Relaxed surfaces of TlCsRb2At4 (R-3m)

Miller indices refer to the conventional cell with roughly a = 5.3 Å, c = 51.7 Å. A slab's termination, or an adsorbate's site, needn't be the most stable one. Unless it was free, the lattice is the bulk crystal's, which may come from another functional.

A (01-18) slab (12 At, 3 Cs, 6 Rb and 3 Tl atoms), relaxed in r2SCAN+rVV10 with the first 8 atoms held:
24
Lattice="5.2638 0 0 0 21.1163 0 0 0 24.1337" pbc="T T F"
At 2.632 13.051 11.921
Rb 0 15.686 11.918
At 2.632 18.326 11.917
Cs 0 0.061 12.067
Tl 0 10.619 12.067
At 2.632 2.913 12.216
Rb 0 5.552 12.216
At 2.632 8.187 12.213
Rb 2.632 18.289 8.217
At 0 20.953 8.172
Cs 2.632 2.707 8.305
At 0 15.615 8.256
At 0 5.546 8.464
Rb 2.632 8.155 8.491
At 0 10.754 8.523
Tl 2.632 13.18 8.501
Tl 2.632 8.058 15.632
At 0 10.485 15.611
Rb 2.632 13.084 15.643
At 0 15.692 15.669
Cs 2.632 18.531 15.829
Rb 2.632 2.949 15.917
At 0 5.624 15.878
At 0 0.286 15.962

A (01-15) slab (24 At, 6 Cs, 12 Rb and 6 Tl atoms), relaxed in r2SCAN+rVV10 with the first 18 atoms held:
48
Lattice="10.5276 0 0 2.6319 18.8639 0 0 0 28.8975" pbc="T T F"
Tl 5.264 17.028 12.362
Tl 10.528 17.028 12.362
At 2.632 14.673 12.986
At 7.896 14.673 12.986
Rb 5.264 12.09 13.51
Rb 10.528 12.09 13.51
At 2.632 9.503 14.032
At 7.896 9.503 14.032
Cs 5.264 6.678 14.449
Cs 10.528 6.678 14.449
At 2.632 3.853 14.866
At 7.896 3.853 14.866
Rb 5.264 1.266 15.387
Rb 10.528 1.266 15.387
At 5.264 17.547 15.911
At 10.528 17.547 15.911
Tl 2.632 15.192 16.535
Tl 7.896 15.192 16.535
Tl 2.618 18.474 8.486
At 5.125 16.428 8.899
At 10.659 16.409 8.894
Rb 2.638 13.786 9.402
Rb 7.883 13.982 9.363
At 5.315 11.308 9.829
At 10.468 11.336 9.842
Cs 7.912 8.512 10.234
Cs 2.608 8.567 10.227
At 10.538 5.67 10.664
At 5.243 5.753 10.651
Rb 2.696 3.142 11.233
Rb 7.823 3.159 11.23
At 10.519 0.603 11.716
At 5.267 0.512 11.767
At 5.261 12.844 17.131
At 10.536 12.753 17.181
Rb 2.705 10.197 17.668
Rb 7.831 10.214 17.664
At 5.285 7.603 18.246
At 10.517 7.685 18.234
Cs 2.616 4.844 18.664
Cs 7.919 4.789 18.67
At 5.212 2.048 19.069
At 10.587 2.02 19.055
Rb 5.276 18.238 19.535
Rb 10.521 18.434 19.496
At 2.5 15.811 20.003
At 8.034 15.792 19.999
Tl 10.542 13.746 20.412

A (0 1 -1 11) slab (32 At, 8 Cs, 16 Rb and 8 Tl atoms), relaxed in r2SCAN+rVV10 with the first 26 atoms held:
64
Lattice="10.5276 0 0 2.6319 24.0314 0 0 0 29.4811" pbc="T T F"
Rb 2.632 20.839 12.464
Rb 7.896 20.839 12.464
At 5.264 23.443 12.87
At 10.528 23.443 12.87
Tl 5.264 1.837 13.103
Tl 10.528 1.837 13.103
At 2.632 4.262 13.336
At 7.896 4.262 13.336
Rb 5.264 6.866 13.741
Rb 10.528 6.866 13.741
At 2.632 9.473 14.151
At 7.896 9.473 14.151
Cs 5.264 12.267 14.741
Cs 10.528 12.267 14.741
At 2.632 15.061 15.331
At 7.896 15.061 15.331
Rb 5.264 17.669 15.74
Rb 10.528 17.669 15.74
At 2.632 20.272 16.145
At 7.896 20.272 16.145
Tl 5.264 22.698 16.378
Tl 10.528 22.698 16.378
At 5.264 1.091 16.611
At 10.528 1.091 16.611
Rb 2.632 3.695 17.017
Rb 7.896 3.695 17.017
Cs 10.523 19.028 8.217
At 2.633 21.509 8.808
At 7.894 21.515 8.808
Rb 7.898 0.023 9.219
Rb 5.261 24.003 9.195
At 5.25 2.584 9.656
At 10.541 2.59 9.658
Tl 2.638 4.948 9.987
Tl 7.889 4.944 9.987
At 5.269 7.42 10.122
At 10.522 7.406 10.107
Rb 2.613 10.014 10.484
Rb 7.914 10.019 10.485
At 5.262 12.62 10.838
At 10.529 12.719 10.82
Cs 2.703 15.432 11.5
Cs 7.824 15.429 11.502
At 10.527 18.16 11.96
At 5.264 18.216 12.075
At 10.527 6.318 17.406
At 5.264 6.375 17.521
Cs 2.561 9.103 17.981
Cs 7.967 9.105 17.979
At 10.529 11.914 18.643
At 5.262 11.815 18.661
Rb 2.651 14.52 18.998
Rb 7.877 14.515 18.996
At 5.269 17.128 19.374
At 10.522 17.115 19.359
Tl 2.626 19.586 19.494
Tl 7.902 19.59 19.494
At 5.25 21.944 19.824
At 10.541 21.95 19.825
Rb 5.261 0.48 20.262
Rb 10.53 0.531 20.286
At 2.631 3.025 20.674
At 7.898 3.019 20.673
Cs 5.268 5.506 21.264

A (01-12) slab (24 At, 6 Cs, 12 Rb and 6 Tl atoms), relaxed in r2SCAN+rVV10 with the first 20 atoms held:
48
Lattice="10.5276 0 0 0 17.5317 0 0 0 29.8487" pbc="T T F"
Cs 2.632 7.185 12.68
Cs 7.896 7.185 12.68
Tl 0 15.951 12.68
Tl 5.264 15.951 12.68
At 0 4.541 13.757
At 5.264 4.541 13.757
At 2.632 13.812 13.846
At 7.896 13.812 13.846
Rb 2.632 2.152 14.879
Rb 7.896 2.152 14.879
Rb 0 11.429 14.969
Rb 5.264 11.429 14.969
At 0 17.3 16.003
At 5.264 17.3 16.003
At 2.632 9.04 16.092
At 7.896 9.04 16.092
Cs 0 6.395 17.169
Cs 5.264 6.395 17.169
Tl 2.632 15.161 17.169
Tl 7.896 15.161 17.169
Cs 10.462 7.682 8.187
Tl 7.944 16.49 8.576
At 2.609 5.354 9.242
At 7.941 5.207 9.308
At 10.398 14.499 9.434
At 5.388 14.629 9.388
Rb 0.099 2.954 10.413
Rb 5.186 3.031 10.372
Rb 2.699 12.345 10.506
Rb 7.819 12.183 10.59
At 0.037 9.833 11.405
At 7.886 0.616 11.494
At 2.657 0.527 11.576
At 5.211 9.841 11.571
At 7.842 3.731 18.263
At 10.522 12.959 18.34
At 5.286 13.062 18.286
At 2.671 3.753 18.46
Rb 5.328 1.229 19.345
Rb 10.453 1.397 19.262
Rb 2.735 10.623 19.437
Rb 7.822 10.554 19.477
At 2.501 16.603 20.412
At 0.047 8.373 20.544
At 8.025 16.485 20.467
At 5.248 8.228 20.607
Tl 0.048 14.613 21.264
Cs 2.572 5.904 21.673

A (12-38) slab (28 At, 7 Cs, 14 Rb and 7 Tl atoms), relaxed in r2SCAN+rVV10 with the first 24 atoms held:
56
Lattice="13.9266 0 0 3.979 17.8671 0 0 0 26.5037" pbc="T T F"
Rb 10.942 2.001 11.52
At 7.958 4.234 11.52
At 3.979 17.64 11.522
Cs 4.974 6.718 11.587
Tl 6.963 15.652 11.587
At 15.916 9.202 11.654
Rb 12.932 11.436 11.653
At 9.948 13.664 11.652
Rb 5.969 1.558 13.185
At 2.984 3.791 13.185
At 12.932 17.197 13.187
Cs 13.927 6.275 13.252
At 10.942 8.759 13.319
Rb 7.958 10.993 13.319
At 4.974 13.221 13.317
Tl 15.916 15.209 13.252
Rb 0.995 1.115 14.85
At 11.937 3.348 14.85
Cs 8.953 5.832 14.917
Tl 10.942 14.766 14.917
At 7.958 16.754 14.852
At 5.969 8.316 14.984
Rb 2.984 10.549 14.984
At 13.927 12.777 14.982
At 4.016 5.121 8.185
Cs 14.915 7.569 8.226
At 9.893 0.605 8.325
Rb 6.889 2.789 8.294
At 11.958 10.099 8.33
Rb 8.942 12.3 8.413
At 5.918 14.522 8.456
Tl 16.83 16.396 8.553
Rb 2.033 2.488 9.833
At 12.938 4.707 9.837
At 4.992 0.155 9.914
Cs 9.948 7.223 9.884
At 6.942 9.642 9.966
Rb 4.021 11.86 10.028
At 14.978 14.067 10.026
Tl 12.025 16.174 10.056
Tl 5.881 14.243 16.448
Rb 9.906 0.691 16.476
At 6.984 2.909 16.538
At 16.855 16.35 16.478
Cs 3.978 5.327 16.62
At 8.934 12.395 16.59
At 14.915 7.843 16.667
Rb 11.893 10.062 16.67
Tl 15.002 14.022 17.951
At 11.988 15.896 18.047
Rb 4.985 0.251 18.091
At 1.969 2.451 18.173
Rb 7.038 9.762 18.209
At 4.033 11.945 18.179
Cs 12.938 4.981 18.278
At 9.911 7.43 18.319

A (11-20) slab (16 At, 4 Cs, 8 Rb and 4 Tl atoms), relaxed in r2SCAN+rVV10 with the first 16 atoms held:
32
Lattice="9.1171 0 0 3.039 17.2663 0 0 0 24.2757" pbc="T T F"
Tl 4.559 0 10.822
At 1.52 1.905 10.822
Rb 7.598 4.057 10.822
At 4.559 6.215 10.822
Cs 1.52 8.633 10.822
At 7.598 11.051 10.822
Rb 4.559 13.209 10.822
At 10.637 15.362 10.822
Tl 0 0 13.454
At 6.078 1.905 13.454
Rb 3.039 4.057 13.454
At 9.117 6.215 13.454
Cs 6.078 8.633 13.454
At 3.039 11.051 13.454
Rb 9.117 13.209 13.454
At 6.078 15.362 13.454
Rb 3.028 4.023 8.25
At 9.151 6.211 8.212
Cs 6.078 8.633 8.194
At 3.005 11.056 8.212
Rb 9.129 13.243 8.25
At 6.071 1.868 8.346
At 6.085 15.398 8.346
Tl 0 0 8.515
Tl 4.559 0 15.761
At 1.512 1.868 15.93
At 10.644 15.398 15.93
Rb 7.586 4.023 16.026
Rb 4.57 13.243 16.026
At 4.592 6.211 16.063
Cs 1.52 8.633 16.082
At 7.564 11.056 16.063

A (0001) slab (8 At, 2 Cs, 4 Rb and 2 Tl atoms), relaxed in r2SCAN+rVV10:
16
Lattice="5.2638 0 0 0 9.1171 0 0 0 33.6463" pbc="T T F"
Tl 0 8.987 8.455
At 2.632 1.363 10.035
At 0 6.231 10.11
Rb 0 3.091 12.15
Rb 2.632 7.567 12.316
At 0 0.05 14.401
At 2.632 4.52 14.401
Cs 2.632 1.52 16.823
Cs 0 6.078 16.823
At 0 2.989 19.245
At 2.632 7.636 19.245
Rb 2.632 4.589 21.33
Rb 0 9.066 21.496
At 0 5.925 23.536
At 2.632 1.676 23.611
Tl 0 3.169 25.192

A (11-23) slab (32 At, 8 Cs, 16 Rb and 8 Tl atoms), relaxed in r2SCAN+rVV10 with the first 26 atoms held:
64
Lattice="17.5317 0 0 1.5804 18.1656 0 0 0 26.7873" pbc="T T F"
Rb 13.009 8.02 11.481
Rb 13.799 17.103 11.481
At 14.602 1.78 11.806
At 15.393 10.863 11.806
Tl 16.741 4.645 12.093
Tl 17.532 13.727 12.093
At 1.349 7.509 12.38
At 2.139 16.592 12.38
Rb 2.942 1.269 12.704
Rb 3.732 10.352 12.704
At 5.331 4.112 13.029
At 6.121 13.195 13.029
Cs 7.976 6.932 13.394
Cs 8.766 16.015 13.394
At 9.83 0.67 13.758
At 10.62 9.753 13.758
Rb 12.219 3.513 14.083
Rb 13.009 12.596 14.083
At 14.602 6.356 14.408
At 15.393 15.439 14.408
Tl 15.951 0.137 14.695
Tl 16.741 9.22 14.695
At 0.559 3.002 14.982
At 1.349 12.085 14.982
Rb 2.942 5.845 15.306
Rb 3.732 14.928 15.306
Cs 9.865 16.195 8.102
At 10.737 0.771 8.556
At 11.679 9.912 8.556
Rb 13.993 12.589 8.923
Rb 13.019 3.647 8.964
At 15.497 6.318 9.379
At 16.25 15.451 9.351
Tl 16.697 0.107 9.803
Tl 17.475 9.158 9.8
At 1.305 2.923 9.91
At 2.058 12.019 9.908
Rb 3.636 5.751 10.14
Rb 4.409 14.793 10.202
At 6.982 17.538 10.21
At 5.995 8.489 10.479
Cs 8.796 11.125 10.657
Cs 8.012 2.375 10.751
At 11.343 14.243 10.996
At 10.611 5.165 11.228
At 6.131 17.783 15.559
At 5.398 8.704 15.791
Cs 7.149 2.407 16.036
Cs 7.946 11.823 16.13
At 10.746 14.459 16.309
At 9.759 5.41 16.578
Rb 12.332 8.154 16.585
Rb 13.105 17.197 16.648
At 13.856 1.859 16.877
At 14.684 10.929 16.879
Tl 15.996 4.675 16.985
Tl 16.798 13.79 16.988
At 18.023 7.497 17.436
At 18.776 16.63 17.409
Rb 2.142 1.135 17.823
Rb 2.748 10.358 17.865
At 4.424 4.011 18.231
At 5.063 13.035 18.232
Cs 6.876 6.753 18.685

A (1 0 -1 16) slab (16 At, 4 Cs, 8 Rb and 4 Tl atoms), relaxed in r2SCAN+rVV10 with the first 16 atoms held:
32
Lattice="5.2638 0 0 0 29.8197 0 0 0 24.7218" pbc="T T F"
At 2.632 15.157 10.83
Rb 2.632 18.885 10.83
At 2.632 22.609 10.834
Cs 2.632 11.28 11.041
Tl 2.632 26.19 11.041
At 2.632 29.77 11.248
Rb 2.632 3.675 11.253
At 2.632 7.402 11.253
At 0 18.874 13.469
Rb 0 22.601 13.469
At 0 26.326 13.474
Tl 0 0.086 13.681
Cs 0 14.996 13.681
At 0 3.667 13.888
Rb 0 7.391 13.892
At 0 11.119 13.892
At 0 11.403 8.239
Rb 0 15.158 8.299
At 0 18.963 8.302
Cs 0 7.483 8.456
Tl 0 22.5 8.6
At 0 3.644 8.656
At 0 26.071 8.719
Rb 0 29.767 8.729
At 2.632 0.205 16.003
Rb 2.632 26.329 15.993
Tl 2.632 3.776 16.122
At 2.632 22.632 16.066
Cs 2.632 18.793 16.266
At 2.632 7.313 16.42
Rb 2.632 11.118 16.423
At 2.632 14.873 16.483

A (11-26) slab (20 At, 5 Cs, 10 Rb and 5 Tl atoms), relaxed in r2SCAN+rVV10 with the first 14 atoms held:
40
Lattice="9.1171 0 0 3.039 18.0508 0 0 0 28.8178" pbc="T T F"
Cs 6.078 3.653 12.52
Tl 7.598 12.678 12.52
At 4.559 14.5 13.075
At 3.039 5.966 13.225
Rb 10.637 16.559 13.703
Rb 9.117 8.03 13.854
At 4.559 0.573 14.332
At 6.078 10.089 14.482
Cs 1.52 2.886 15.037
Tl 3.039 11.911 15.037
At 9.117 13.733 15.593
At 7.598 5.198 15.743
Rb 6.078 15.792 16.221
Rb 4.559 7.263 16.372
At 2.9 7.889 8.104
Rb 7.366 0.14 8.818
Rb 8.912 9.488 8.826
At 4.434 2.036 9.309
At 6.095 11.736 9.582
Cs 1.713 4.725 9.773
Tl 3.123 13.204 10.275
At 9.236 15.261 10.552
At 7.642 6.661 10.774
Rb 4.6 8.747 11.205
Rb 6.185 17.273 11.215
At 9.218 1.367 11.693
At 10.631 10.822 11.94
At 10.675 9.364 16.921
At 12.098 17.897 16.992
Cs 5.955 2.181 17.513
Tl 7.512 11.142 17.748
At 4.469 13.071 18.058
At 2.797 4.3 18.447
Rb 9.12 6.726 18.804
Rb 10.452 14.896 18.765
At 6.06 8.474 19.437
At 7.678 17.205 19.37
Tl 3.099 10.55 19.774
Cs 1.63 1.093 20.171
At 9.282 11.981 20.539
